Relaxed structures from a DFT study of F on O's site in amorphous In-Ga-Zn oxide (In:Ga:Zn = 1:1:2)

They can include metastable forms and reference structures, such as a clean host or a free molecule. Learned potentials proposed many of the starting structures, and made any amorphous part.

A periodic cell (FGa18In18O89Zn36, charge +1), relaxed in r2SCAN:
162
Lattice="12.9094 0 0 0 12.9094 0 0 0 12.9094" pbc="T T T"
Ga 7.443 2.72 0.024
O 7.393 8.899 0.089
O 5.982 6.081 0.173
Ga 9.193 8.422 0.232
O 6.327 1.37 0.417
O 4.229 3.582 0.394
O 2.723 10.418 0.36
O 0.209 4.757 0.543
Zn 3.844 11.925 0.516
In 10.942 5.436 0.626
O 2.546 7.211 0.555
Ga 3.519 8.805 0.633
O 9.23 6.665 0.706
O 0.661 0.173 0.775
O 5.796 11.712 0.832
Ga 11.963 8.894 0.95
O 3.441 0.807 1.219
Zn 7.548 6.076 1.215
Zn 12.22 11.829 1.234
Zn 6.348 9.932 1.371
F 7.439 3.887 1.525
O 10.221 9.303 1.491
O 10.809 3.442 1.569
In 0.794 6.62 1.565
O 9.088 0.236 1.75
Ga 1.745 0.843 2.037
O 4.77 8.907 1.965
Zn 5.07 1.479 2.066
In 3.09 4.008 2.101
Zn 7.227 12.527 2.098
O 0.379 8.602 2.153
O 1.427 2.637 2.355
Zn 10.109 1.853 2.479
In 12.634 3.852 2.541
O 11.86 6.005 2.585
O 7.464 10.643 2.872
O 1.664 5.296 3.008
O 6.979 6.483 3.019
O 11.806 11.056 2.996
O 4.482 5.389 3.086
In 9.552 10.387 3.162
O 6.358 0.826 3.317
In 5.008 7.422 3.341
O 3.999 2.583 3.382
Zn 6.311 4.723 3.356
O 11.757 1.244 3.606
O 2.074 12.888 3.618
Zn 0.027 9.488 3.788
O 9.061 2.362 4.027
Ga 11.528 12.434 4.235
Ga 7.402 1.838 4.437
Zn 8.096 7.253 4.376
O 9.365 8.745 4.434
Zn 2.9 5.656 4.455
Zn 6.464 10.293 4.547
O 9.773 11.963 4.506
Zn 2.684 1.464 4.609
O 11.834 4.048 4.578
In 11.53 6.334 4.636
Zn 2.916 11.437 4.6
O 6.453 3.448 4.726
Zn 9.687 3.949 4.79
O 9.418 5.856 4.759
O 1.478 10.169 4.826
O 6.093 8.388 4.872
O 4.867 11.396 4.922
O 3.447 7.419 4.964
Ga 4.689 3.102 5.06
O 12.758 8.009 5.202
In 12.36 2.199 5.397
O 3.446 4.284 5.648
Zn 1.802 8.351 5.628
Ga 5.453 0.022 5.762
O 7.189 0.679 5.88
O 4.315 1.471 5.854
O 12.399 12.509 5.851
O 1.446 2.082 5.997
Zn 8.68 12.342 6.008
O 7.748 10.538 6.147
Ga 8.96 9.102 6.199
Zn 0.748 11.079 6.417
In 4.845 8.079 6.56
O 9.059 4.069 6.701
O 11.126 6.295 6.741
O 8.178 7.49 6.716
O 2.548 11.991 6.651
Zn 2.175 3.736 6.899
Ga 9.309 5.942 6.854
O 3.029 9.228 7
O 11.3 2.173 7.205
O 10.449 9.393 7.213
Zn 1.824 0.714 7.445
Zn 11.434 0.208 7.458
In 12.006 8.004 7.523
Ga 3.842 10.938 7.524
O 5.311 12.268 7.559
O 9.614 12.639 7.682
O 5.672 6.605 7.83
O 1.03 7.237 7.822
O 5.351 9.664 7.926
Zn 6.81 10.904 7.856
Ga 9.917 3.148 7.978
O 0.271 10.131 8.097
O 3.113 4.974 8.379
O 0.165 0.495 8.495
O 1.137 3.55 8.512
Zn 10.124 10.722 8.463
Zn 5.092 0.963 8.646
Zn 7.402 7.181 8.636
Zn 1.191 5.577 8.818
O 8.92 5.971 8.781
In 1.875 8.914 8.816
O 3.063 0.951 9.004
Zn 12.648 2.381 9.048
O 5.148 2.866 9.011
Ga 4.413 6.051 8.997
O 8.244 10.876 9.118
O 11.036 4.042 9.175
O 8.983 2.27 9.42
O 3.57 7.696 9.449
O 3.242 10.822 9.376
Zn 12.878 11.648 9.373
In 8.663 0.075 9.568
In 3.149 3.177 9.566
O 11.561 7.214 9.555
Ga 10.46 5.78 9.767
O 6.675 0.744 9.939
Zn 6.873 2.732 9.884
O 10.992 11.644 9.878
In 4.864 9.352 10.023
O 6.788 8.185 10.207
Ga 2.838 12.481 10.25
O 4.304 5.42 10.798
O 1.116 5.752 10.792
O 1.331 8.672 10.882
O 5.971 10.835 10.904
O 1.14 12.086 10.928
In 10.368 3.05 11.041
In 7.849 9.977 10.982
O 12.335 2.325 11.063
Zn 12.711 7.362 11.071
O 2.234 2.785 11.354
In 2.777 6.964 11.368
O 10.366 5.063 11.52
O 3.998 0.104 11.595
O 6.748 3.723 11.569
O 9.719 9.317 11.603
Zn 10.924 10.858 11.619
O 8.396 12.257 11.654
Zn 0.784 3.987 11.787
In 6.169 12.7 11.817
Zn 12.883 0.668 11.935
O 4.383 8.412 11.92
Zn 6.202 7.603 12.001
Zn 1.291 10.343 11.977
Ga 5.254 4.667 12.2
O 9.087 2.091 12.393
Zn 3.465 1.875 12.479
O 11.141 12.65 12.599
O 12.426 10.314 12.8
Ga 9.432 0.295 12.879
O 12.057 7.311 12.904

A periodic cell (FGa18In18O89Zn36, charge +1), relaxed in HSE06:
162
Lattice="12.9094 0 0 0 12.9094 0 0 0 12.9094" pbc="T T T"
Ga 7.439 2.723 0.002
O 7.393 8.901 0.091
O 6.013 6.082 0.165
Ga 9.186 8.423 0.236
O 6.298 1.391 0.363
O 4.215 3.616 0.393
O 2.732 10.422 0.369
O 0.213 4.766 0.543
O 2.533 7.23 0.543
Zn 3.855 11.935 0.508
In 10.949 5.438 0.63
Ga 3.521 8.808 0.637
O 9.241 6.667 0.704
O 0.633 0.196 0.795
O 5.808 11.723 0.826
Ga 11.955 8.886 0.953
O 3.431 0.819 1.206
Zn 7.561 6.074 1.23
Zn 12.214 11.824 1.237
Zn 6.347 9.939 1.372
F 7.443 3.881 1.502
O 10.216 9.299 1.497
O 10.828 3.459 1.583
In 0.798 6.621 1.558
O 9.08 0.271 1.726
Ga 1.744 0.857 2.03
Zn 5.069 1.482 2.047
O 4.776 8.887 1.963
In 3.097 4.014 2.106
O 0.371 8.589 2.148
Zn 7.242 12.523 2.106
O 1.429 2.649 2.366
Zn 10.106 1.869 2.489
In 12.647 3.869 2.536
O 11.88 6 2.592
O 7.473 10.64 2.873
O 1.686 5.308 2.986
O 6.987 6.483 3.037
O 11.796 11.049 3.005
O 4.488 5.409 3.089
In 9.55 10.37 3.17
O 6.375 0.857 3.281
O 4.006 2.599 3.376
Zn 6.302 4.732 3.374
In 5.018 7.431 3.357
O 11.738 1.233 3.642
O 2.093 12.899 3.602
Zn 0.035 9.478 3.783
O 9.047 2.384 4.027
Ga 11.513 12.42 4.247
Ga 7.395 1.846 4.431
Zn 2.914 5.659 4.449
Zn 8.131 7.229 4.381
O 9.36 8.749 4.442
O 9.758 11.952 4.495
Zn 2.678 1.48 4.597
O 11.865 4.048 4.579
In 11.557 6.321 4.644
Zn 6.467 10.292 4.553
Zn 2.916 11.441 4.588
O 6.443 3.449 4.737
Zn 9.706 3.946 4.807
O 9.46 5.853 4.761
O 1.487 10.161 4.816
O 6.067 8.398 4.888
O 4.874 11.411 4.898
O 3.454 7.416 4.971
Ga 4.684 3.1 5.062
O 12.767 7.992 5.196
In 12.356 2.203 5.396
O 3.43 4.272 5.639
Zn 1.808 8.353 5.621
Ga 5.442 0.019 5.764
O 4.311 1.469 5.84
O 7.179 0.667 5.853
O 12.377 12.464 5.86
O 1.43 2.072 5.99
Zn 8.677 12.334 6.008
Ga 8.965 9.089 6.206
O 7.757 10.524 6.158
Zn 0.751 11.059 6.412
In 4.833 8.084 6.566
O 2.55 11.978 6.649
O 9.073 4.074 6.713
O 11.14 6.294 6.744
O 8.188 7.471 6.703
Zn 2.159 3.727 6.887
Ga 9.329 5.94 6.864
O 3.028 9.221 7.01
O 11.296 2.169 7.191
O 10.441 9.366 7.239
Zn 1.814 0.696 7.439
Zn 11.427 0.207 7.453
In 12 7.989 7.546
Ga 3.833 10.932 7.536
O 5.302 12.26 7.55
O 9.603 12.634 7.693
O 5.649 6.616 7.833
O 1.016 7.235 7.844
O 5.337 9.662 7.933
Zn 6.802 10.89 7.852
Ga 9.923 3.14 7.982
O 0.287 10.114 8.096
O 3.114 4.967 8.394
O 0.159 0.484 8.49
O 1.145 3.54 8.509
Zn 10.102 10.713 8.475
Zn 5.079 0.953 8.647
Zn 7.391 7.162 8.633
Zn 1.201 5.572 8.832
O 8.925 5.976 8.785
In 1.873 8.903 8.816
O 3.054 0.941 9.004
O 5.127 2.861 8.997
Ga 4.399 6.06 9.007
Zn 12.663 2.364 9.058
O 8.227 10.886 9.128
O 11.025 4.041 9.18
O 8.995 2.255 9.416
O 3.249 10.823 9.382
Zn 12.892 11.633 9.37
In 3.139 3.161 9.545
O 3.566 7.709 9.455
In 8.636 0.081 9.555
O 11.552 7.204 9.569
Ga 10.453 5.774 9.78
O 6.663 0.748 9.93
Zn 6.844 2.737 9.878
O 11.019 11.605 9.871
In 4.865 9.357 10.026
O 6.785 8.193 10.201
Ga 2.838 12.477 10.255
O 4.322 5.47 10.812
O 1.135 5.766 10.8
O 1.333 8.677 10.877
O 5.975 10.829 10.915
O 1.147 12.082 10.932
In 10.372 3.05 11.033
In 7.841 9.969 10.976
O 12.323 2.314 11.058
Zn 12.718 7.361 11.074
O 2.258 2.804 11.342
In 2.781 6.985 11.369
O 10.372 5.051 11.528
O 4.005 0.104 11.586
O 6.733 3.729 11.557
O 9.698 9.326 11.613
Zn 10.922 10.853 11.619
O 8.394 12.288 11.632
Zn 0.813 4.004 11.793
In 6.172 12.698 11.808
Zn 12.862 0.655 11.942
O 4.38 8.427 11.92
Zn 6.194 7.615 12.005
Zn 1.291 10.34 11.991
Ga 5.256 4.686 12.202
O 9.09 2.109 12.38
Zn 3.49 1.89 12.468
O 11.126 12.64 12.6
O 12.422 10.307 12.811
Ga 9.428 0.312 12.862
O 12.054 7.309 12.908

A periodic cell (FGa18In18O89Zn36, charge -1), relaxed in r2SCAN:
162
Lattice="12.9094 0 0 0 12.9094 0 0 0 12.9094" pbc="T T T"
Ga 9.4 0.329 0.025
O 12.063 7.359 0.016
O 7.399 8.976 0.067
O 6 6.111 0.156
Ga 9.206 8.542 0.237
O 4.125 3.615 0.284
Ga 7.428 2.901 0.399
O 2.731 10.415 0.398
O 6.439 1.299 0.489
O 0.183 4.804 0.536
O 2.523 7.241 0.546
Zn 3.851 11.932 0.504
In 10.846 5.391 0.724
Ga 3.538 8.798 0.667
O 0.677 0.175 0.803
F 8.713 4.371 0.776
O 5.776 11.658 0.803
O 9.307 6.866 0.857
Ga 11.955 8.948 0.95
Zn 7.634 6.028 1.126
O 3.477 0.814 1.204
Zn 12.21 11.853 1.268
O 10.232 9.504 1.449
Zn 6.326 9.904 1.41
In 0.746 6.658 1.534
O 10.988 3.338 1.642
O 9.112 0.173 1.825
Ga 1.798 0.844 2.041
Zn 5.124 1.558 2.028
O 4.802 8.808 1.99
Zn 7.179 12.543 2.024
In 3.129 4.024 2.057
O 0.341 8.629 2.18
O 1.504 2.643 2.279
Zn 10.159 1.869 2.569
In 12.765 3.891 2.556
O 11.827 6 2.614
Zn 6.331 4.322 2.692
O 1.722 5.35 2.916
O 7.436 10.66 2.883
O 7.047 6.339 2.967
O 4.556 5.292 3.07
In 9.531 10.504 3.147
O 11.835 11.101 3.05
In 5.146 7.281 3.35
O 6.246 0.679 3.368
O 4.025 2.59 3.368
O 2.108 0.01 3.642
O 11.767 1.275 3.731
Zn 12.887 9.456 3.84
Zn 8.348 7.2 4.004
O 9.011 2.356 4.062
Ga 11.564 12.451 4.318
Ga 7.348 1.729 4.363
Zn 2.908 5.642 4.411
O 9.351 8.777 4.376
Zn 6.425 10.289 4.544
Zn 2.747 1.5 4.636
O 6.559 3.463 4.601
Zn 2.874 11.437 4.623
O 9.797 11.99 4.559
O 12.452 4.197 4.66
In 11.603 6.162 4.715
O 9.428 5.815 4.822
Zn 8.818 4.027 4.882
O 6.065 8.4 4.866
O 1.457 10.139 4.851
Ga 4.78 3.198 4.989
O 3.453 7.38 4.978
O 4.819 11.369 4.994
O 12.747 7.955 5.232
In 12.369 2.323 5.448
O 3.469 4.288 5.625
Zn 1.81 8.306 5.635
Ga 5.438 0.036 5.743
O 4.393 1.554 5.832
O 7.187 0.663 5.881
O 12.406 12.448 5.939
O 1.467 2.056 6.023
Zn 8.671 12.339 6.038
O 7.739 10.535 6.135
Ga 8.925 9.077 6.155
In 4.846 8.076 6.546
Zn 0.749 11.035 6.458
O 2.527 11.995 6.672
O 8.879 4.135 6.847
O 11.118 6.256 6.803
O 8.195 7.527 6.827
Zn 2.181 3.738 6.868
Ga 9.294 5.99 6.944
O 3.023 9.232 7.005
O 11.21 2.22 7.167
O 10.447 9.403 7.154
Zn 11.421 0.269 7.466
Zn 1.774 0.712 7.465
In 11.998 8.006 7.513
Ga 3.851 10.943 7.504
O 5.302 12.29 7.557
O 9.615 12.652 7.694
O 1.035 7.255 7.817
O 5.676 6.623 7.851
O 5.35 9.674 7.919
Zn 6.807 10.923 7.853
Ga 9.858 3.168 8.02
O 0.253 10.145 8.151
O 3.118 4.968 8.377
Zn 10.127 10.723 8.427
O 0.118 0.575 8.545
O 1.106 3.58 8.485
Zn 5.1 0.977 8.653
Zn 7.406 7.228 8.678
Zn 1.195 5.593 8.811
In 1.874 8.93 8.828
O 8.936 6.017 8.877
O 3.048 0.955 8.992
Ga 4.412 6.057 9.002
Zn 12.607 2.463 9.126
O 5.133 2.85 9.127
O 8.251 10.881 9.102
O 11.008 4.033 9.209
O 3.238 10.831 9.367
Zn 12.853 11.702 9.396
O 8.995 2.254 9.47
O 3.568 7.709 9.453
In 8.706 0.071 9.604
In 3.113 3.171 9.568
O 11.598 7.221 9.56
Ga 10.497 5.79 9.811
O 6.694 0.716 9.93
O 10.959 11.664 9.872
In 4.862 9.374 10.022
Zn 6.845 2.678 10.069
O 6.78 8.227 10.226
Ga 2.834 12.49 10.242
O 4.318 5.452 10.8
O 1.127 5.766 10.788
O 1.34 8.691 10.893
O 5.961 10.887 10.861
O 1.141 12.103 10.936
In 7.842 10.028 10.983
O 12.271 2.357 11.12
In 10.279 3.067 11.146
Zn 12.719 7.373 11.103
O 2.138 2.744 11.32
In 2.787 6.98 11.375
O 3.994 0.121 11.582
O 10.443 5.097 11.559
O 9.731 9.361 11.573
Zn 10.912 10.918 11.642
O 6.736 3.662 11.704
O 8.415 12.231 11.682
Zn 0.744 4.006 11.806
In 6.187 12.73 11.831
O 4.385 8.447 11.929
Zn 12.864 0.72 11.992
Zn 6.207 7.649 12.023
Zn 1.308 10.36 11.994
Ga 5.276 4.676 12.197
O 8.994 2.067 12.44
Zn 3.409 1.879 12.453
O 11.126 12.684 12.641
O 12.443 10.362 12.801

A periodic cell (FGa18In18O89Zn36, charge -1), relaxed in HSE06:
162
Lattice="12.9094 0 0 0 12.9094 0 0 0 12.9094" pbc="T T T"
Ga 9.386 0.352 0.01
O 12.075 7.363 0.018
O 7.404 8.98 0.065
O 6.024 6.128 0.162
Ga 9.206 8.547 0.232
O 4.104 3.656 0.281
O 6.4 1.325 0.414
Ga 7.412 2.913 0.391
O 2.744 10.425 0.403
O 0.191 4.815 0.54
O 2.513 7.265 0.534
Zn 3.868 11.946 0.497
In 10.855 5.385 0.728
Ga 3.54 8.808 0.67
O 0.653 0.195 0.825
F 8.719 4.375 0.788
O 9.327 6.865 0.819
O 5.795 11.665 0.797
Ga 11.954 8.943 0.953
Zn 7.657 6.038 1.132
O 3.468 0.828 1.187
Zn 12.2 11.852 1.276
Zn 6.329 9.905 1.407
In 0.75 6.663 1.527
O 10.231 9.486 1.46
O 11.008 3.36 1.665
O 9.089 0.222 1.801
Ga 1.801 0.857 2.036
Zn 5.134 1.567 1.997
O 4.806 8.797 1.989
Zn 7.197 12.524 2.032
In 3.138 4.029 2.065
O 0.338 8.62 2.177
O 1.51 2.654 2.296
Zn 10.153 1.895 2.583
In 12.784 3.916 2.552
O 11.838 6.003 2.617
Zn 6.326 4.316 2.683
O 1.74 5.362 2.896
O 7.45 10.641 2.886
O 7.053 6.349 2.97
O 4.558 5.31 3.077
O 11.823 11.089 3.057
In 9.533 10.454 3.169
O 6.255 0.696 3.325
O 4.037 2.604 3.36
In 5.16 7.284 3.352
O 2.131 0.017 3.626
O 11.747 1.26 3.757
Zn 12.896 9.442 3.839
Zn 8.354 7.159 4.048
O 8.998 2.361 4.073
Ga 7.34 1.724 4.346
Ga 11.544 12.435 4.323
Zn 2.925 5.644 4.404
O 9.347 8.755 4.396
O 9.779 11.967 4.539
Zn 2.745 1.514 4.622
O 6.558 3.458 4.615
Zn 6.428 10.277 4.552
Zn 2.873 11.434 4.613
O 12.486 4.205 4.655
In 11.609 6.149 4.717
O 9.448 5.784 4.835
O 1.464 10.127 4.847
Zn 8.774 4.012 4.933
O 6.04 8.396 4.879
Ga 4.781 3.196 4.987
O 3.452 7.376 4.993
O 4.827 11.377 4.969
O 12.743 7.937 5.235
In 12.363 2.337 5.428
O 3.463 4.276 5.619
Zn 1.81 8.301 5.636
Ga 5.427 0.029 5.744
O 7.176 0.638 5.846
O 4.394 1.55 5.814
O 12.379 12.399 5.94
O 1.449 2.048 6.01
Zn 8.669 12.325 6.031
O 7.748 10.512 6.146
Ga 8.932 9.056 6.174
Zn 0.752 11.018 6.454
In 4.829 8.076 6.551
O 2.528 11.986 6.668
Zn 2.166 3.729 6.849
O 11.124 6.247 6.802
O 8.203 7.5 6.823
O 8.873 4.132 6.887
Ga 9.308 5.976 6.967
O 3.021 9.229 7.017
O 11.196 2.216 7.12
O 10.442 9.37 7.187
Zn 11.413 0.277 7.448
Zn 1.759 0.7 7.453
In 11.994 7.982 7.524
Ga 3.839 10.939 7.517
O 5.293 12.281 7.548
O 9.609 12.639 7.693
O 1.026 7.26 7.832
Zn 6.8 10.907 7.848
O 5.654 6.636 7.858
O 5.337 9.672 7.922
Ga 9.876 3.149 8.023
O 0.271 10.141 8.155
O 3.122 4.966 8.396
Zn 10.114 10.718 8.438
O 0.107 0.576 8.536
O 1.118 3.573 8.477
Zn 5.086 0.966 8.649
Zn 7.397 7.208 8.679
Zn 1.211 5.595 8.824
In 1.869 8.927 8.83
O 8.946 6.024 8.893
O 3.035 0.945 8.987
Ga 4.4 6.069 9.017
Zn 12.629 2.454 9.147
O 5.103 2.844 9.114
O 8.238 10.893 9.109
O 11.015 4.027 9.206
O 3.246 10.835 9.374
Zn 12.86 11.7 9.393
O 9.053 2.216 9.469
In 3.096 3.156 9.544
O 3.563 7.726 9.459
In 8.693 0.076 9.589
O 11.599 7.204 9.566
Ga 10.501 5.776 9.823
O 6.69 0.729 9.916
O 10.976 11.647 9.867
In 4.864 9.381 10.022
Zn 6.778 2.68 10.097
O 6.779 8.241 10.22
Ga 2.834 12.489 10.245
O 4.342 5.51 10.819
O 1.149 5.781 10.794
O 1.344 8.701 10.89
O 5.966 10.884 10.866
O 1.147 12.103 10.938
In 7.838 10.03 10.978
O 12.27 2.354 11.126
In 10.287 3.057 11.136
Zn 12.728 7.378 11.102
O 2.159 2.764 11.309
In 2.792 7.005 11.377
O 4.003 0.125 11.569
O 10.465 5.073 11.563
O 9.716 9.381 11.579
Zn 10.909 10.928 11.643
O 6.727 3.696 11.698
O 8.414 12.255 11.659
Zn 0.769 4.026 11.81
In 6.193 12.729 11.817
O 4.383 8.468 11.929
Zn 12.842 0.714 12.008
Zn 6.201 7.665 12.021
Zn 1.307 10.363 12.008
Ga 5.275 4.708 12.214
Zn 3.433 1.898 12.442
O 8.992 2.09 12.428
O 11.106 12.685 12.648
O 12.437 10.363 12.813

A periodic cell (Ga18In18O90Zn36), relaxed in r2SCAN:
162
Lattice="12.9094 0 0 0 12.9094 0 0 0 12.9094" pbc="T T T"
O 12.069 7.332 0
O 5.989 6.093 0.144
O 7.4 8.947 0.081
Ga 7.455 2.798 0.165
Ga 9.181 8.43 0.243
O 4.237 3.58 0.344
O 6.366 1.351 0.406
O 2.731 10.42 0.366
O 0.214 4.785 0.53
O 2.546 7.229 0.541
Zn 3.864 11.922 0.493
Ga 3.536 8.807 0.645
In 10.95 5.446 0.664
O 9.244 6.687 0.736
O 0.67 0.176 0.78
O 5.804 11.694 0.809
Ga 11.957 8.914 0.95
Zn 7.617 5.838 1.129
O 3.462 0.799 1.193
Zn 12.22 11.843 1.24
Zn 6.342 9.922 1.394
O 10.216 9.327 1.495
O 10.867 3.456 1.621
O 7.473 3.919 1.594
In 0.797 6.653 1.556
O 9.106 0.257 1.77
Ga 1.78 0.848 2.023
Zn 5.099 1.494 2.017
O 4.782 8.878 1.98
Zn 7.23 12.534 2.044
In 3.142 4.024 2.064
O 0.38 8.636 2.15
O 1.489 2.649 2.279
Zn 10.11 1.91 2.517
In 12.723 3.878 2.534
O 11.876 6.032 2.595
O 1.728 5.329 2.939
O 7.468 10.661 2.871
Zn 6.352 4.561 3.049
O 7.021 6.475 2.954
O 11.81 11.081 3.007
O 4.538 5.355 3.083
In 9.557 10.439 3.151
O 6.336 0.778 3.298
In 5.109 7.372 3.347
O 4.045 2.59 3.352
O 2.094 0.007 3.619
O 11.764 1.282 3.641
Zn 0.006 9.463 3.808
Zn 8.327 7.225 4.041
O 9.071 2.317 4.119
Ga 11.541 12.464 4.25
Ga 7.372 1.784 4.403
Zn 2.925 5.654 4.423
O 9.376 8.766 4.409
Zn 6.446 10.311 4.538
O 9.781 11.992 4.51
Zn 2.726 1.493 4.609
O 12.294 4.149 4.613
Zn 2.895 11.445 4.602
O 6.521 3.46 4.676
In 11.63 6.201 4.694
Zn 9.15 4.009 4.825
O 9.468 5.843 4.774
O 1.466 10.164 4.829
O 6.059 8.439 4.879
O 4.844 11.406 4.929
Ga 4.748 3.152 5.017
O 3.458 7.402 4.967
O 12.774 7.972 5.215
In 12.374 2.268 5.406
O 3.453 4.274 5.615
Zn 1.821 8.336 5.617
Ga 5.435 0.028 5.766
O 4.355 1.517 5.833
O 7.179 0.658 5.871
O 12.402 12.489 5.868
O 1.465 2.059 6.005
Zn 8.679 12.338 6.01
O 7.747 10.54 6.14
Ga 8.926 9.078 6.175
Zn 0.744 11.065 6.426
In 4.851 8.08 6.551
O 2.541 11.99 6.657
O 8.962 4.132 6.785
O 11.129 6.277 6.782
O 8.192 7.513 6.807
Zn 2.178 3.733 6.869
Ga 9.308 5.992 6.928
O 3.026 9.229 7.002
O 11.266 2.207 7.174
O 10.449 9.401 7.163
Zn 11.429 0.243 7.438
Zn 1.807 0.712 7.447
In 12.004 8.014 7.516
Ga 3.842 10.935 7.52
O 5.301 12.272 7.56
O 9.621 12.641 7.675
O 5.679 6.619 7.843
O 1.026 7.247 7.832
O 5.349 9.67 7.929
Zn 6.812 10.907 7.857
Ga 9.904 3.172 7.986
O 0.263 10.139 8.113
O 3.115 4.978 8.351
Zn 10.126 10.717 8.431
O 0.14 0.526 8.504
O 1.132 3.563 8.494
Zn 5.092 0.966 8.648
Zn 7.404 7.211 8.672
Zn 1.195 5.582 8.808
In 1.876 8.922 8.82
O 8.926 5.993 8.853
O 3.054 0.954 8.995
O 5.145 2.857 9.036
Ga 4.41 6.055 8.988
Zn 12.644 2.411 9.07
O 8.254 10.876 9.111
O 11.033 4.052 9.186
O 9.008 2.258 9.423
O 3.238 10.824 9.374
Zn 12.861 11.671 9.376
O 3.572 7.702 9.452
In 8.694 0.07 9.572
In 3.145 3.19 9.557
O 11.57 7.23 9.565
Ga 10.477 5.793 9.805
O 6.694 0.731 9.913
Zn 6.868 2.71 9.936
O 10.972 11.642 9.87
In 4.871 9.362 10.027
O 6.789 8.212 10.227
Ga 2.835 12.486 10.241
O 4.295 5.404 10.777
O 1.127 5.762 10.784
O 1.339 8.686 10.886
O 5.977 10.865 10.879
O 1.138 12.095 10.925
In 7.855 10.002 10.99
O 12.325 2.337 11.075
In 10.349 3.055 11.058
Zn 12.726 7.375 11.078
O 2.215 2.779 11.335
In 2.793 6.97 11.367
O 10.393 5.067 11.55
O 4.005 0.111 11.574
O 6.769 3.7 11.583
O 9.725 9.322 11.612
Zn 10.912 10.876 11.625
O 8.416 12.263 11.662
Zn 0.787 4 11.788
In 6.187 12.723 11.807
Zn 12.885 0.684 11.946
O 4.391 8.431 11.922
Zn 6.218 7.631 12.031
Zn 1.295 10.352 11.985
Ga 5.29 4.669 12.17
O 9.076 2.108 12.403
Zn 3.465 1.88 12.455
O 11.141 12.666 12.604
O 12.425 10.333 12.799
Ga 9.434 0.333 12.891
